Relaxed point defects in MgSiO3 (R-3)

Each is one defect in a periodic cell, named by the atoms that it adds and removes. Nearby atoms may have rearranged, and its site needn't be the most stable one. Unless it was free, the lattice is the bulk crystal's, which may come from another functional.

One Mg vacancy (Mg37O114Si38, charge -2), relaxed in r2SCAN:
189
Lattice="7.0962 9.5597 4.5207 11.827 -1.3657 -4.5207 -4.7308 10.9254 -4.5207" pbc="T T T"
O 7.969 7.947 -8.095
O 5.263 9.609 -8.096
O 8.056 11.122 -8.095
Mg 7.113 7.097 -6.486
Mg 4.956 10.776 -6.487
Mg 9.22 10.805 -6.486
O 8.617 4.287 -5.522
O 10.9 5.315 -5.516
O 6.184 5.368 -5.524
O 4.127 6.793 -5.496
O 8.863 6.776 -5.504
O 1.518 8.387 -5.516
O 10.977 8.371 -5.496
O 3.802 9.421 -5.504
O 1.77 10.879 -5.522
O 11.181 10.865 -5.523
O 3.923 12.444 -5.523
O 8.623 12.481 -5.504
O 6.185 13.514 -5.496
O 10.902 13.512 -5.522
O 8.87 14.976 -5.515
O 6.206 8.396 -5.418
O 8.549 9.37 -5.418
O 6.533 10.912 -5.418
Si 7.091 4.123 -4.663
Si 2.391 12.282 -4.663
Si 11.807 12.273 -4.663
Si 11.822 4.087 -4.643
Si -0.006 8.203 -4.643
Si 4.729 8.211 -4.602
Si 9.448 8.183 -4.602
Si 7.112 12.284 -4.602
Si 9.473 16.388 -4.643
Si 11.835 1.34 -4.397
Si 4.735 5.482 -4.403
Si 9.457 5.459 -4.399
Si -2.392 9.565 -4.397
Si 2.365 9.565 -4.399
Si 7.096 9.559 -4.425
Si 11.808 9.553 -4.403
Si 4.745 13.643 -4.403
Si 9.467 13.654 -4.399
Si 11.844 17.773 -4.397
O 8.006 0.164 -3.546
O 10.313 1.169 -3.539
O 7.686 2.789 -3.533
O 12.422 2.788 -3.53
O 5.656 4.249 -3.537
O 10.379 4.23 -3.52
O 3.206 5.267 -3.523
O 7.939 5.269 -3.518
O 12.67 5.272 -3.522
O 0.597 6.876 -3.522
O 5.29 6.866 -3.476
O 10.057 6.857 -3.505
O -1.431 8.333 -3.53
O 3.275 8.346 -3.505
O 8.023 8.324 -3.458
O 12.758 8.336 -3.523
O 10.331 9.342 -3.476
O 0.839 9.382 -3.52
O 5.563 9.374 -3.458
O -1.779 10.969 -3.539
O 2.959 10.974 -3.518
O 7.703 10.979 -3.458
O 12.416 10.967 -3.537
O 0.938 12.434 -3.533
O 10.39 12.435 -3.518
O 5.667 12.47 -3.476
O -1.496 13.469 -3.546
O 3.217 13.462 -3.537
O 7.956 13.475 -3.505
O 12.665 13.455 -3.533
O 14.778 15.045 -3.546
O 5.325 15.075 -3.523
O 10.071 15.067 -3.52
O 8.022 16.53 -3.522
O 12.754 16.54 -3.539
O 10.297 17.557 -3.53
Mg 4.737 2.733 -2.617
Mg 9.458 2.68 -2.609
Mg 14.195 2.684 -2.609
Mg -2.407 6.849 -2.609
Mg 2.365 6.829 -2.609
Mg 7.08 6.827 -2.614
Mg 11.827 6.827 -2.609
Mg 4.738 10.939 -2.614
Mg 9.47 10.912 -2.614
Mg 14.187 10.93 -2.617
Mg -0.042 10.954 -2.609
Mg 2.364 15.015 -2.617
Mg 7.097 15.022 -2.609
Mg 11.873 15.044 -2.609
Mg 9.501 19.145 -2.609
Mg 4.731 -0.003 -1.909
Mg 2.372 4.103 -1.916
Mg 7.107 4.098 -1.923
Mg 11.828 4.085 -1.913
Mg -0.011 8.198 -1.913
Mg 4.732 8.206 -1.898
Mg 9.45 8.189 -1.898
Mg 14.183 8.196 -1.916
Mg 2.361 12.28 -1.923
Mg 7.106 12.283 -1.898
Mg 11.82 12.3 -1.923
Mg 16.56 12.293 -1.909
Mg -0.003 16.388 -1.909
Mg 4.733 16.379 -1.916
Mg 9.471 16.395 -1.913
O 1.444 2.599 -1.055
O 15.95 8.144 -1.055
O 3.895 17.934 -1.055
O 3.893 1.561 -1.016
O 6.186 2.583 -1.013
O 8.874 4.04 -1.004
O -0.593 4.055 -1.006
O 4.151 4.054 -1.016
O 1.52 5.659 -1.002
O 6.255 5.654 -1.001
O 10.983 5.651 -1.001
O 15.708 5.652 -1.006
O 3.802 6.684 -0.994
O 8.535 6.675 -0.994
O 13.262 6.681 -1.002
O 1.768 8.147 -1.001
O 6.501 8.144 -0.984
O 11.233 8.145 -0.994
O 3.879 9.756 -0.994
O 8.62 9.752 -0.984
O 13.336 9.761 -1.016
O 1.427 10.779 -1.004
O 6.168 10.782 -0.984
O 10.899 10.783 -1.001
O 15.624 10.784 -1.017
O 4.135 12.24 -1.001
O 8.875 12.247 -0.994
O 13.592 12.26 -1.013
O 1.51 13.835 -1.013
O 6.253 13.85 -0.994
O 10.988 13.858 -1.004
O 3.801 14.862 -1.016
O 8.537 14.88 -1.001
O 1.771 16.332 -1.016
O 6.506 16.338 -1.001
O 6.174 18.971 -1.006
Si 2.347 1.377 -0.129
Si 4.733 5.458 -0.125
Si 9.463 5.455 -0.125
Si 16.557 9.537 -0.13
Si 2.358 9.562 -0.125
Si 7.096 9.559 -0.11
Si 11.83 9.564 -0.125
Si 4.726 13.657 -0.125
Si 9.467 13.662 -0.125
Si 2.385 17.763 -0.129
Si 4.736 2.721 0.112
Si 2.362 6.823 0.125
Si 7.096 6.827 0.127
Si 11.833 6.828 0.125
Si 4.729 10.925 0.127
Si 9.462 10.926 0.127
Si 14.198 10.935 0.112
Si 2.354 15.022 0.112
Si 7.094 15.027 0.125
O 5.331 4.142 0.987
O 3.288 5.595 0.997
O 8.022 5.6 0.994
O 5.571 6.633 0.997
O 10.31 6.636 0.995
O 2.957 8.237 0.994
O 7.69 8.239 1.003
O 12.434 8.244 0.997
O 5.656 9.705 1.003
O 10.393 9.702 0.997
O 3.204 10.737 0.994
O 7.943 10.733 1.003
O 12.67 10.739 0.987
O 5.324 12.343 0.997
O 10.062 12.341 0.994
O 3.287 13.797 0.987
O 8.021 13.805 0.995
O 5.567 14.84 0.997
Mg 4.729 8.196 1.919
Mg 9.46 8.191 1.919
Mg 7.099 12.291 1.919
Mg 7.096 9.559 2.65
O 6.164 8.032 3.492
O 8.884 9.516 3.493
O 6.24 11.13 3.493
